Relaxed structures from a DFT study of B on Si's site next to C on Si's site in Si3N4 (P63/m)

They can include metastable forms and reference structures, such as a clean host or a free molecule. Learned potentials proposed many of the starting structures, and made any amorphous part.

A periodic cell (BCN96Si70, charge -1), relaxed in DD-r2SCAN (24.8% exact exchange):
168
Lattice="0 -13.1054 0 11.3496 -6.5527 0 -3.7832 6.5527 11.5686" pbc="T T T"
N 8.579 -15.3 0.719
Si 5.366 -14.621 0.721
Si 9.963 -14.255 0.712
N 5.176 -12.903 0.722
N 1.378 -11.135 0.732
N 8.904 -11.116 0.701
Si -0.205 -10.436 0.728
Si 7.317 -10.382 0.712
N 0.009 -8.724 0.732
N 4.899 -8.684 0.725
N 7.476 -8.687 0.741
Si 1.603 -8.053 0.734
Si 9.066 -8.064 0.728
N 1.38 -6.337 0.728
N 9.003 -6.343 0.726
Si 3.59 -3.922 0.738
N 3.785 -2.202 0.725
N 0.988 -2.138 0.739
Si 2.411 -1.151 0.735
B 6.197 -7.792 0.801
N 5.14 -4.679 0.766
N 10.335 -17.48 2.174
Si 7.756 -15.819 2.161
N 6.198 -15.072 2.165
N 2.404 -13.293 2.179
N 9.906 -13.293 2.16
Si 5.152 -11.947 2.166
Si 2.224 -11.563 2.18
Si 9.719 -11.561 2.159
N 3.804 -10.872 2.187
N 6.539 -10.934 2.161
Si 4.096 -9.146 2.154
N 2.467 -8.482 2.174
N 9.909 -8.525 2.18
Si 1.343 -5.384 2.168
Si 8.944 -5.411 2.168
Si 5.972 -5.22 2.194
N 2.744 -4.379 2.171
N 7.535 -4.426 2.169
N -0.034 -4.348 2.172
Si 0.16 -2.631 2.179
N 6.162 -6.949 2.271
C 6.182 -7.745 3.545
N 8.578 -15.308 3.606
Si 5.365 -14.622 3.61
Si 9.959 -14.257 3.598
N 5.181 -12.903 3.612
N 1.375 -11.136 3.629
N 8.889 -11.072 3.612
Si -0.206 -10.436 3.619
Si 7.285 -10.37 3.606
N 0.007 -8.724 3.606
N 4.954 -8.65 3.604
N 7.408 -8.632 3.61
Si 1.599 -8.049 3.602
Si 9.057 -8.043 3.612
N 1.373 -6.335 3.61
N 8.999 -6.333 3.62
N 5.131 -4.638 3.593
Si 3.573 -3.903 3.606
N 3.779 -2.19 3.618
N 0.987 -2.131 3.618
Si 2.409 -1.14 3.629
N 6.167 -6.88 4.858
N 3.799 -10.892 5.037
Si 4.055 -9.176 5.022
N 2.454 -8.489 5.038
N -1.431 -6.75 5.043
Si 5.98 -5.139 4.988
Si -1.611 -5.022 5.045
N -1.415 -1.969 5.047
Si 5.155 -11.955 5.057
Si 2.216 -11.58 5.075
N 6.543 -10.934 5.065
Si 1.354 -5.392 5.054
Si 8.95 -5.407 5.062
N -0.02 -4.355 5.056
N 2.756 -4.386 5.051
N 7.551 -4.406 5.058
Si 7.767 -2.693 5.057
Si 0.181 -2.64 5.059
N 6.199 -1.968 5.057
N 2.401 -0.199 5.088
N -1.007 2.172 5.071
Si 6.208 -7.733 6.404
N 8.583 -15.287 6.501
N 5.184 -12.904 6.504
N 1.382 -11.15 6.531
N 8.931 -11.158 6.512
Si 7.358 -10.457 6.508
Si -0.196 -10.445 6.517
N 7.578 -8.756 6.498
N 0.011 -8.733 6.489
N 4.808 -8.723 6.494
Si 1.6 -8.061 6.487
Si 9.15 -8.07 6.513
Si -1.376 -7.704 6.493
N 8.974 -6.352 6.51
N 1.392 -6.345 6.496
N 5.153 -4.675 6.453
Si 3.588 -3.921 6.487
N 0.998 -2.15 6.509
N 3.791 -2.207 6.51
Si 5.368 -1.518 6.505
Si 2.417 -1.157 6.544
N 3.787 -10.928 7.949
Si 3.998 -9.221 7.937
N 2.422 -8.51 7.941
N -1.4 -6.769 7.95
N 6.187 -6.784 7.883
Si 1.376 -5.406 7.947
Si 5.991 -5.071 7.916
N 2.779 -4.403 7.936
N 7.57 -4.375 7.946
Si 5.161 -11.964 7.957
N 6.558 -10.947 7.957
Si -1.578 -5.048 7.955
N 0.004 -4.369 7.954
Si 0.217 -2.657 7.97
Si 7.777 -2.667 7.956
N -1.364 -1.961 7.961
N 6.199 -1.968 7.951
N 2.403 -0.227 8.009
Si -2.402 1.147 7.956
Si 2.208 1.485 7.988
N -1.001 2.16 7.963
Si 7.364 -10.448 9.403
N 0.007 -8.753 9.395
N 4.799 -8.727 9.386
N 7.577 -8.739 9.4
Si 1.587 -8.068 9.393
Si -1.37 -7.712 9.403
Si 6.197 -7.708 9.362
N 1.395 -6.352 9.394
N -2.407 -4.598 9.404
N 5.154 -4.619 9.363
Si 3.579 -3.905 9.387
N 1.025 -2.17 9.411
N 3.794 -2.205 9.4
Si -2.185 -1.512 9.415
Si 5.364 -1.522 9.405
N -2.383 0.206 9.405
N 5.198 0.198 9.401
N 1.376 1.908 9.443
Si -0.189 2.637 9.418
N -2.779 4.391 9.409
Si 2.426 -1.16 9.508
N 3.774 -10.945 10.846
N 6.557 -10.936 10.848
Si 3.988 -9.239 10.836
N 2.417 -8.515 10.84
N 6.151 -6.762 10.823
Si 1.374 -5.401 10.843
Si 5.967 -5.038 10.833
N 2.771 -4.396 10.828
N 7.556 -4.362 10.847
Si -2.417 1.157 10.85
Si 5.16 -11.965 10.853
N -1.39 -6.759 10.85
Si -1.568 -5.033 10.855
N 0.01 -4.354 10.863
Si 0.262 -2.632 10.888
Si 7.753 -2.649 10.86
N 6.169 -1.971 10.861
N -1.344 -1.948 10.861
Si 2.206 1.404 10.907
N -1.014 2.162 10.857
N 2.409 -0.292 10.999

A periodic cell (BCN96Si70, charge +1, net moment 2 μB), relaxed in r2SCAN:
168
Lattice="0 -13.173 0 11.4081 -6.5865 0 -3.8027 6.5865 11.6245" pbc="T T T"
N 8.626 -15.367 0.721
Si 5.397 -14.688 0.733
Si 10.026 -14.341 0.698
N 5.221 -12.955 0.74
N 1.385 -11.193 0.733
N 8.978 -11.203 0.719
Si -0.21 -10.505 0.728
Si 7.401 -10.488 0.742
N 0.004 -8.787 0.709
N 4.801 -8.77 0.72
Si 1.586 -8.095 0.708
N 1.401 -6.372 0.722
N 8.988 -6.373 0.735
Si 3.585 -3.911 0.733
N 1.005 -2.162 0.747
N 3.804 -2.194 0.732
Si 2.417 -1.151 0.736
Si 9.206 -8.083 0.813
Si 6.177 -7.762 0.828
N 5.173 -4.641 0.759
N 7.592 -8.758 0.879
N 10.389 -17.596 2.182
Si 7.821 -15.875 2.176
N 6.238 -15.154 2.181
N 2.412 -13.358 2.185
N 10.007 -13.399 2.157
Si 5.19 -12.011 2.191
Si 9.832 -11.679 2.158
Si 2.217 -11.638 2.188
N 6.586 -10.966 2.198
N 3.821 -10.943 2.221
Si 4.002 -9.238 2.156
N 2.434 -8.53 2.177
Si 9.004 -5.479 2.213
Si 1.368 -5.416 2.175
Si 5.994 -5.034 2.228
N -0.012 -4.372 2.18
N 2.772 -4.4 2.182
N 7.604 -4.436 2.197
Si 0.191 -2.644 2.211
N 10.045 -8.466 2.284
N 5.97 -6.843 2.41
N 8.625 -15.375 3.633
Si 5.408 -14.696 3.639
Si 10.021 -14.34 3.623
N 5.233 -12.964 3.636
N 8.982 -11.319 3.626
N 1.385 -11.189 3.639
Si 7.449 -10.575 3.631
Si -0.211 -10.505 3.632
N 8.045 -8.89 3.634
N -0.001 -8.787 3.623
N 4.869 -8.585 3.627
Si 1.574 -8.089 3.625
B 9.362 -7.999 3.632
C 5.614 -7.426 3.629
N 9.038 -6.472 3.631
N 1.394 -6.368 3.63
N 5.153 -4.533 3.631
Si 3.553 -3.867 3.633
N 1.055 -2.178 3.637
N 3.806 -2.165 3.64
Si 2.429 -1.13 3.643
N 5.97 -6.844 4.849
N 3.821 -10.945 5.049
Si 9.003 -5.479 5.048
Si 5.993 -5.034 5.034
N -1.361 -1.878 4.982
Si 5.191 -12.012 5.081
Si 2.217 -11.64 5.091
N 6.586 -10.967 5.064
Si 4.003 -9.239 5.098
N 2.435 -8.53 5.071
N -1.402 -6.811 5.088
Si 1.369 -5.415 5.085
Si -1.576 -5.091 5.094
N -0.011 -4.371 5.084
N 2.772 -4.398 5.085
N 7.603 -4.436 5.063
Si 7.819 -2.703 5.091
Si 0.192 -2.642 5.061
N 6.237 -1.982 5.098
N 2.413 -0.186 5.104
N -1.019 2.162 5.081
N 7.592 -8.758 6.386
Si 6.178 -7.762 6.431
N 8.621 -15.368 6.546
N 5.223 -12.957 6.533
N 1.386 -11.198 6.548
N 8.979 -11.198 6.531
Si -0.21 -10.507 6.536
Si 7.401 -10.488 6.519
N 0.003 -8.789 6.53
N 4.804 -8.773 6.533
Si 1.585 -8.095 6.537
Si 9.206 -8.082 6.451
Si -1.385 -7.757 6.542
N 1.403 -6.37 6.538
N 8.983 -6.374 6.525
N 5.17 -4.642 6.503
Si 3.585 -3.909 6.535
N 1.007 -2.158 6.527
N 3.805 -2.193 6.555
Si 5.398 -1.516 6.551
Si 2.419 -1.15 6.557
N 6.187 -6.805 7.897
N -1.398 -1.967 7.938
Si 5.19 -12.012 7.993
N 3.802 -10.979 7.986
N 6.588 -10.977 7.974
Si 3.997 -9.265 7.996
N 2.422 -8.549 7.988
N -1.416 -6.796 7.991
Si 1.378 -5.422 7.995
Si -1.594 -5.068 7.992
Si 6.011 -5.075 7.961
N -0.005 -4.383 7.993
N 2.783 -4.401 7.993
N 7.595 -4.39 7.984
Si 0.196 -2.662 7.974
Si 7.805 -2.674 8.006
N 6.22 -1.967 8.014
N 2.4 -0.21 8.026
Si -2.428 1.16 7.978
Si 2.21 1.513 8.008
N -1.016 2.168 7.99
Si 7.396 -10.497 9.438
N -0.005 -8.783 9.442
N 4.815 -8.758 9.432
N 7.6 -8.779 9.391
Si 1.585 -8.099 9.447
Si 6.219 -7.74 9.391
N -2.429 -4.616 9.445
N 5.172 -4.633 9.421
Si 3.594 -3.91 9.448
N 1.003 -2.162 9.44
Si -2.217 -1.511 9.406
N -2.404 0.211 9.431
Si -0.21 2.67 9.447
Si -1.391 -7.744 9.45
N 1.414 -6.371 9.451
N 3.8 -2.193 9.499
Si 5.392 -1.512 9.481
Si 2.415 -1.155 9.492
N 5.216 0.214 9.451
N 1.375 1.957 9.467
N -2.801 4.416 9.462
Si 5.182 -12.011 10.907
N 3.797 -10.975 10.9
N 6.59 -10.997 10.895
Si 4.008 -9.258 10.892
N 2.424 -8.551 10.899
N -1.409 -6.793 10.903
N 6.191 -6.8 10.862
Si 1.385 -5.422 10.905
Si -1.594 -5.071 10.9
Si 6.011 -5.072 10.879
N -0.003 -4.39 10.908
N 2.784 -4.387 10.913
N 7.598 -4.387 10.896
Si 0.19 -2.675 10.878
Si 7.8 -2.667 10.922
N -1.386 -1.961 10.874
Si -2.427 1.16 10.889
Si 2.211 1.512 10.925
N -1.019 2.175 10.901
N 6.206 -1.971 10.953
N 2.388 -0.219 10.987

A periodic cell (BCN96Si70, net moment 1 μB), relaxed in r2SCAN:
168
Lattice="0 -13.173 0 11.4081 -6.5865 0 -3.8027 6.5865 11.6245" pbc="T T T"
N 8.628 -15.368 0.713
Si 5.395 -14.659 0.732
Si 10.037 -14.343 0.694
N 5.188 -12.934 0.742
N 1.381 -11.19 0.728
N 8.987 -11.2 0.715
Si -0.203 -10.496 0.723
Si 7.395 -10.503 0.75
N 0.016 -8.783 0.712
Si 1.628 -8.121 0.747
Si 9.18 -8.097 0.749
N 1.421 -6.387 0.732
N 8.996 -6.376 0.732
Si 3.586 -3.895 0.737
N 1.028 -2.161 0.735
N 3.807 -2.178 0.735
Si 2.428 -1.125 0.742
N 4.722 -8.809 0.835
N 5.166 -4.629 0.761
N 7.57 -8.765 0.866
Si 6.096 -7.807 0.884
B 3.933 -9.248 2.105
N 10.386 -17.58 2.176
Si 7.81 -15.86 2.169
N 6.238 -15.126 2.177
N 10.009 -13.4 2.151
N 2.42 -13.316 2.187
Si 5.145 -11.935 2.184
Si 9.83 -11.678 2.166
Si 2.258 -11.561 2.19
N 6.611 -11.019 2.189
N 3.824 -10.813 2.214
N 2.499 -8.598 2.172
N 10.058 -8.538 2.177
Si 1.388 -5.434 2.18
Si 8.991 -5.432 2.186
Si 5.976 -5.054 2.229
N 0.006 -4.391 2.18
N 2.769 -4.383 2.185
N 7.583 -4.42 2.184
Si 0.226 -2.673 2.187
N 5.943 -6.839 2.404
N 8.628 -15.375 3.627
Si 5.393 -14.661 3.625
Si 10.034 -14.342 3.617
N 5.186 -12.939 3.619
N 8.997 -11.3 3.626
N 1.375 -11.19 3.647
Si 7.435 -10.556 3.627
Si -0.208 -10.496 3.632
N 7.7 -8.862 3.643
N 0.013 -8.784 3.613
N 4.771 -8.559 3.574
Si 1.625 -8.128 3.593
Si 9.235 -8.098 3.638
C 5.548 -7.465 3.609
N 1.427 -6.391 3.624
N 9.027 -6.379 3.634
N 5.151 -4.521 3.632
Si 3.556 -3.854 3.635
N 1.034 -2.16 3.64
N 3.794 -2.15 3.638
Si 2.42 -1.104 3.641
N 5.932 -6.85 4.855
Si 3.999 -9.238 5.037
Si 5.97 -5.063 5.033
Si 5.177 -12.009 5.074
Si 2.212 -11.635 5.097
N 3.809 -10.95 5.056
N 6.589 -11.007 5.071
N 2.42 -8.554 5.076
N -1.397 -6.816 5.084
Si 1.386 -5.44 5.077
Si 8.988 -5.432 5.08
Si -1.575 -5.093 5.081
N 0.009 -4.394 5.084
N 2.771 -4.392 5.085
N 7.578 -4.424 5.077
Si 0.233 -2.675 5.099
Si 7.804 -2.69 5.081
N 6.232 -1.953 5.08
N -1.338 -1.946 5.097
N 2.393 -0.187 5.12
N -1.023 2.179 5.09
N 7.594 -8.765 6.406
Si 6.163 -7.77 6.404
N 8.616 -15.368 6.537
N 5.203 -12.959 6.532
N 8.985 -11.202 6.528
Si -0.209 -10.504 6.547
Si 7.398 -10.503 6.511
N -0.001 -8.79 6.539
N 4.798 -8.792 6.506
Si 1.586 -8.106 6.53
Si 9.204 -8.096 6.527
Si -1.386 -7.758 6.537
N 1.415 -6.38 6.537
N 8.992 -6.377 6.535
N 5.167 -4.637 6.508
Si 3.585 -3.908 6.538
Si 5.395 -1.51 6.537
N 1.378 -11.206 6.561
N 1.027 -2.178 6.566
N 3.807 -2.193 6.554
Si 2.423 -1.149 6.575
N 6.181 -6.813 7.886
Si 5.183 -12.013 7.986
N 3.795 -10.985 7.989
N 6.586 -10.985 7.971
Si 3.997 -9.271 7.973
N 2.42 -8.557 7.986
N -1.417 -6.8 7.987
Si 1.38 -5.428 7.992
Si -1.594 -5.072 7.989
Si 6.008 -5.083 7.959
N -0.004 -4.391 7.996
N 2.783 -4.404 7.995
N 7.594 -4.396 7.988
Si 0.208 -2.672 8.02
Si 7.805 -2.678 7.997
N -1.386 -1.968 7.988
N 6.222 -1.967 7.996
Si -2.428 1.157 7.995
Si 2.206 1.505 8.02
N -1.019 2.169 8
N 2.391 -0.219 8.05
Si 7.393 -10.499 9.433
N -0.002 -8.785 9.446
N 4.812 -8.767 9.42
N 7.598 -8.781 9.395
Si 1.588 -8.099 9.444
Si -1.388 -7.745 9.448
Si 6.214 -7.745 9.382
N 1.412 -6.374 9.448
N -2.435 -4.621 9.44
N 5.176 -4.635 9.421
Si -2.216 -1.517 9.446
N -2.402 0.208 9.447
N 5.213 0.212 9.445
Si 3.594 -3.915 9.452
N 1.004 -2.182 9.492
N 3.8 -2.196 9.496
Si 5.39 -1.514 9.455
Si 2.405 -1.166 9.525
N 1.371 1.948 9.478
Si -0.209 2.669 9.457
N -2.797 4.412 9.451
Si 5.18 -12.012 10.9
N 3.788 -10.985 10.898
N 6.586 -10.995 10.892
Si 4.004 -9.264 10.885
N 2.427 -8.538 10.901
N -1.417 -6.79 10.896
N 6.193 -6.803 10.854
Si 1.376 -5.42 10.904
Si -1.598 -5.066 10.9
Si 6.014 -5.074 10.881
N -0.01 -4.398 10.898
N 2.787 -4.4 10.91
N 7.605 -4.389 10.902
Si 7.811 -2.669 10.914
N -1.388 -1.975 10.893
N 6.211 -1.973 10.917
Si -2.421 1.153 10.907
Si 2.201 1.489 10.941
N -1.022 2.182 10.909
Si 0.189 -2.683 10.96
N 2.357 -0.244 11.022

A periodic cell (BCN96Si70, charge -1), relaxed in r2SCAN:
168
Lattice="0 -13.173 0 11.4081 -6.5865 0 -3.8027 6.5865 11.6245" pbc="T T T"
N 8.623 -15.378 0.723
Si 5.394 -14.697 0.724
Si 10.014 -14.328 0.716
N 5.204 -12.97 0.726
N 1.384 -11.193 0.735
N 8.95 -11.174 0.705
Si -0.207 -10.491 0.731
Si 7.355 -10.436 0.716
N 0.008 -8.769 0.735
N 4.925 -8.726 0.729
N 7.514 -8.731 0.744
Si 1.611 -8.094 0.738
Si 9.112 -8.106 0.731
N 1.388 -6.37 0.732
N 9.049 -6.377 0.73
Si 3.609 -3.943 0.742
N 3.805 -2.214 0.728
N 0.993 -2.149 0.742
Si 2.424 -1.157 0.739
B 6.229 -7.834 0.801
N 5.166 -4.704 0.77
N 10.388 -17.572 2.184
Si 7.797 -15.9 2.172
N 6.23 -15.15 2.176
N 2.415 -13.361 2.19
N 9.957 -13.361 2.17
Si 5.179 -12.009 2.177
Si 2.235 -11.623 2.19
Si 9.77 -11.621 2.17
N 6.573 -10.992 2.171
N 3.824 -10.929 2.197
Si 4.115 -9.194 2.163
N 9.962 -8.569 2.19
N 2.479 -8.526 2.184
Si 1.35 -5.412 2.179
Si 8.989 -5.439 2.178
Si 6.002 -5.246 2.206
N -0.034 -4.37 2.183
N 2.759 -4.402 2.182
N 7.574 -4.448 2.18
Si 0.161 -2.645 2.189
N 6.195 -6.984 2.28
N 8.622 -15.386 3.624
Si 5.393 -14.697 3.627
Si 10.011 -14.33 3.616
N 5.208 -12.97 3.63
N 1.382 -11.193 3.646
N 8.935 -11.131 3.63
Si -0.207 -10.49 3.636
Si 7.323 -10.425 3.624
N 0.007 -8.769 3.624
N 4.978 -8.697 3.62
N 7.449 -8.678 3.626
Si 1.608 -8.091 3.619
Si 9.105 -8.085 3.629
C 6.216 -7.785 3.556
N 1.381 -6.368 3.627
N 9.045 -6.367 3.637
N 5.157 -4.661 3.611
Si 3.591 -3.924 3.624
N 3.798 -2.202 3.636
N 0.993 -2.141 3.635
Si 2.421 -1.146 3.646
N 6.199 -6.91 4.887
Si 4.076 -9.224 5.046
Si 6.011 -5.163 5.014
Si 5.181 -12.017 5.082
Si 2.227 -11.64 5.1
N 6.577 -10.992 5.09
N 3.818 -10.948 5.062
N 2.468 -8.532 5.062
N -1.438 -6.784 5.068
Si 1.362 -5.42 5.078
Si 8.996 -5.435 5.086
Si -1.619 -5.049 5.07
N -0.02 -4.377 5.081
N 2.77 -4.409 5.075
N 7.59 -4.427 5.083
Si 0.182 -2.654 5.084
Si 7.807 -2.706 5.082
N -1.422 -1.979 5.071
N 6.231 -1.978 5.082
N 2.412 -0.2 5.112
N -1.013 2.182 5.096
Si 6.24 -7.771 6.437
N 8.627 -15.365 6.533
N 5.212 -12.971 6.536
N 8.977 -11.215 6.544
Si -0.198 -10.499 6.548
Si 7.395 -10.51 6.539
N 0.011 -8.778 6.521
N 4.833 -8.767 6.526
N 7.617 -8.801 6.529
Si 1.609 -8.102 6.519
Si 9.197 -8.111 6.544
Si -1.383 -7.743 6.524
N 1.4 -6.379 6.527
N 9.021 -6.385 6.542
N 5.179 -4.696 6.486
Si 3.606 -3.941 6.519
N 1.003 -2.161 6.54
N 3.81 -2.218 6.541
Si 5.396 -1.526 6.536
N 1.388 -11.208 6.562
Si 2.429 -1.163 6.574
N 6.217 -6.817 7.923
Si 5.187 -12.025 7.996
N 3.807 -10.984 7.988
N 6.591 -11.004 7.996
Si 4.019 -9.268 7.976
N 2.435 -8.554 7.979
N -1.408 -6.803 7.989
Si 1.383 -5.435 7.986
Si -1.586 -5.074 7.993
Si 6.022 -5.096 7.955
N 0.004 -4.392 7.993
N 2.792 -4.426 7.975
N 7.609 -4.398 7.985
Si 0.218 -2.67 8.009
Si 7.817 -2.68 7.994
N -1.371 -1.97 8
N 6.232 -1.978 7.99
N 2.414 -0.228 8.046
Si -2.414 1.152 7.995
Si 2.219 1.493 8.026
N -1.007 2.171 8.002
Si 7.402 -10.502 9.449
N 0.007 -8.798 9.44
N 4.824 -8.772 9.432
N 7.616 -8.784 9.445
Si 1.595 -8.11 9.438
Si -1.377 -7.751 9.449
Si 6.228 -7.748 9.409
N 1.403 -6.385 9.44
N -2.42 -4.622 9.449
N 5.18 -4.642 9.41
Si 3.597 -3.925 9.432
N 3.813 -2.216 9.446
N 5.225 0.198 9.446
N 1.03 -2.18 9.457
Si -2.197 -1.52 9.46
Si 5.392 -1.53 9.45
N -2.394 0.207 9.45
N 1.383 1.918 9.489
Si -0.19 2.651 9.464
N -2.794 4.415 9.455
Si 2.438 -1.166 9.552
Si 5.186 -12.027 10.906
N 3.793 -11.002 10.899
N 6.59 -10.993 10.9
Si 4.009 -9.287 10.888
N 2.43 -8.56 10.893
N -1.397 -6.793 10.903
N 6.182 -6.796 10.876
Si 1.382 -5.429 10.896
Si -1.576 -5.059 10.907
Si 5.998 -5.064 10.886
N 0.01 -4.376 10.916
N 2.785 -4.42 10.881
N 7.595 -4.385 10.899
Si 7.793 -2.663 10.912
Si 0.263 -2.645 10.94
N -1.35 -1.957 10.914
N 6.201 -1.981 10.913
Si -2.429 1.162 10.902
N -1.019 2.173 10.909
Si 2.217 1.41 10.959
N 2.421 -0.294 11.051
